Relaxed structures: AlN/In0.0625Al0.9375N on Al0.5Ga0.5N(0001)

Each layer is strained to the substrate's lattice, and an alloy is one quasirandom cell.

Bulk In0.0625Al0.9375N, strained in its (0001) plane (In0.0625Al0.9375N), relaxed in r2SCAN+rVV10:
{"group": "P3m1", "cell": {"a": 6.284, "c": 10.022}, "sites": [["Al", "1a", 0, 0, 0.6225], ["Al", "1c", "2/3", "1/3", 0.372], ["Al", "1c", "2/3", "1/3", 0.8729], ["Al", "3d", 0.0024, 0.5012, 0.122], ["Al", "3d", 0.1685, 0.337, 0.8687], ["Al", "3d", 0.1687, 0.3373, 0.3786], ["Al", "3d", 0.5009, 0.0018, 0.6237], ["In", "1a", 0, 0, 0.125], ["N", "1a", 0, 0, 0.3367], ["N", "1a", 0, 0, 0.8143], ["N", "1c", "2/3", "1/3", 0.065], ["N", "1c", "2/3", "1/3", 0.5622], ["N", "3d", 0.0012, 0.5006, 0.3141], ["N", "3d", 0.168, 0.336, 0.5675], ["N", "3d", 0.1799, 0.3597, 0.0564], ["N", "3d", 0.5014, 0.0028, 0.812]]}

A superlattice of the two layers (46 Al, 2 In and 48 N atoms), relaxed in r2SCAN:
96
Lattice="6.284 0 0 -3.142 5.4421 0 0 0 29.8313" pbc="T T T"
N 3.142 3.628 0.621
N 1.586 0.898 0.656
N 4.698 0.898 0.656
N 0 3.646 0.656
Al 0 1.814 1.187
Al 3.142 1.818 1.223
Al -1.574 4.533 1.223
Al 1.574 4.533 1.223
N 0 1.814 3.093
N 3.142 1.818 3.114
N -1.575 4.533 3.114
N 1.575 4.533 3.114
Al 1.568 0.909 3.672
Al 4.716 0.909 3.672
Al 0 3.625 3.672
Al 3.142 3.628 3.687
N 1.57 0.908 5.568
N 4.714 0.908 5.568
N 0 3.627 5.568
N 3.142 3.628 5.578
Al 0 1.814 6.139
Al 3.142 1.812 6.138
Al -1.569 4.536 6.138
Al 1.569 4.536 6.138
N 0 1.814 8.033
N 3.142 1.812 8.033
N -1.569 4.536 8.033
N 1.569 4.536 8.033
Al 1.57 0.908 8.603
Al 4.714 0.908 8.603
Al 0 3.627 8.603
Al 3.142 3.628 8.591
N 1.569 0.908 10.498
N 4.715 0.908 10.498
N 0 3.626 10.498
N 3.142 3.628 10.48
Al 0 1.814 11.077
Al 3.142 1.82 11.056
Al -1.576 4.532 11.056
Al 1.576 4.532 11.056
N 3.142 1.825 12.945
N -1.58 4.53 12.945
N 1.58 4.53 12.945
N 0 1.814 12.986
Al 1.59 0.896 13.515
Al 4.694 0.896 13.515
Al 3.142 3.628 13.543
Al 0 3.65 13.515
N 1.697 0.834 15.393
N 4.587 0.834 15.393
N 0 3.773 15.393
N 3.142 3.628 15.473
Al 3.142 1.802 16.043
Al -1.561 4.541 16.043
Al 1.561 4.541 16.043
In 0 1.814 16.07
N 3.142 1.808 17.967
N -1.566 4.538 17.967
N 1.566 4.538 17.967
N 0 1.814 18.192
Al 3.142 3.628 18.542
Al 1.59 0.896 18.607
Al 4.694 0.896 18.607
Al 0 3.65 18.607
N 3.142 3.628 20.447
N 1.584 0.9 20.499
N 4.7 0.9 20.499
N 0 3.643 20.499
Al 0 1.814 21.043
Al 3.142 1.823 21.056
Al -1.579 4.53 21.056
Al 1.579 4.53 21.056
N 3.142 1.829 22.941
N -1.584 4.527 22.941
N 1.584 4.527 22.941
N 0 1.814 22.964
Al 1.588 0.897 23.503
Al 4.696 0.897 23.503
Al 0 3.648 23.503
Al 3.142 3.628 23.545
N 1.696 0.835 25.384
N 4.588 0.835 25.384
N 0 3.772 25.384
N 3.142 3.628 25.468
Al 3.142 1.802 26.034
Al -1.56 4.541 26.034
Al 1.56 4.541 26.034
In 0 1.814 26.064
N 3.142 1.809 27.959
N -1.567 4.537 27.959
N 1.567 4.537 27.959
N 0 1.814 28.186
Al 3.142 3.628 28.538
Al 1.591 0.895 28.598
Al 4.693 0.895 28.598
Al 0 3.651 28.598

A superlattice of the two layers (47 Al, 1 In and 48 N atoms), relaxed in r2SCAN:
96
Lattice="6.284 0 0 -3.142 5.4421 0 0 0 29.8313" pbc="T T T"
N 0 1.814 0.616
N 3.142 1.818 0.635
N -1.575 4.533 0.635
N 1.575 4.533 0.635
Al 1.568 0.909 1.2
Al 4.716 0.909 1.2
Al 0 3.625 1.2
Al 3.142 3.628 1.213
N 1.57 0.907 3.103
N 4.714 0.907 3.103
N 0 3.627 3.103
N 3.142 3.628 3.11
Al 0 1.814 3.678
Al 3.142 1.813 3.677
Al -1.57 4.536 3.677
Al 1.57 4.536 3.677
N 0 1.814 5.579
N 3.142 1.813 5.578
N -1.57 4.535 5.578
N 1.57 4.535 5.578
Al 3.142 3.628 6.15
Al 1.571 0.907 6.152
Al 4.713 0.907 6.152
Al 0 3.628 6.152
N 1.571 0.907 8.053
N 4.713 0.907 8.053
N 0 3.628 8.053
N 3.142 3.628 8.052
Al 0 1.814 8.627
Al 3.142 1.814 8.626
Al -1.571 4.535 8.626
Al 1.571 4.535 8.626
N 0 1.814 10.528
N 3.142 1.814 10.528
N -1.571 4.535 10.528
N 1.571 4.535 10.528
Al 1.571 0.907 11.101
Al 4.713 0.907 11.101
Al 0 3.628 11.101
Al 3.142 3.628 11.102
N 1.571 0.907 13.002
N 4.713 0.907 13.002
N 0 3.628 13.002
N 3.142 3.628 13.004
Al 0 1.814 13.575
Al 3.142 1.813 13.575
Al -1.57 4.535 13.575
Al 1.57 4.535 13.575
N 0 1.814 15.477
N 3.142 1.812 15.476
N -1.57 4.536 15.476
N 1.57 4.536 15.476
Al 3.142 3.628 16.042
Al 1.57 0.908 16.05
Al 4.714 0.908 16.05
Al 0 3.627 16.05
N 3.142 3.628 17.937
N 1.569 0.908 17.954
N 4.715 0.908 17.954
N 0 3.626 17.954
Al 0 1.814 18.537
Al 3.142 1.82 18.517
Al -1.576 4.532 18.517
Al 1.576 4.532 18.517
N 3.142 1.825 20.413
N -1.58 4.53 20.413
N 1.58 4.53 20.413
N 0 1.814 20.455
Al 1.591 0.896 20.989
Al 4.693 0.896 20.989
Al 3.142 3.628 21.016
Al 0 3.651 20.989
N 1.696 0.835 22.874
N 4.588 0.835 22.874
N 0 3.773 22.874
N 3.142 3.628 22.951
Al 3.142 1.803 23.528
Al -1.561 4.541 23.528
Al 1.561 4.541 23.528
In 0 1.814 23.556
N 3.142 1.809 25.459
N -1.567 4.537 25.459
N 1.567 4.537 25.459
N 0 1.814 25.684
Al 3.142 3.628 26.044
Al 1.591 0.896 26.101
Al 4.693 0.896 26.101
Al 0 3.651 26.101
N 1.586 0.898 27.997
N 4.698 0.898 27.997
N 0 3.645 27.997
N 3.142 3.628 27.962
Al 0 1.814 28.534
Al 3.142 1.817 28.568
Al -1.574 4.533 28.568
Al 1.574 4.533 28.568
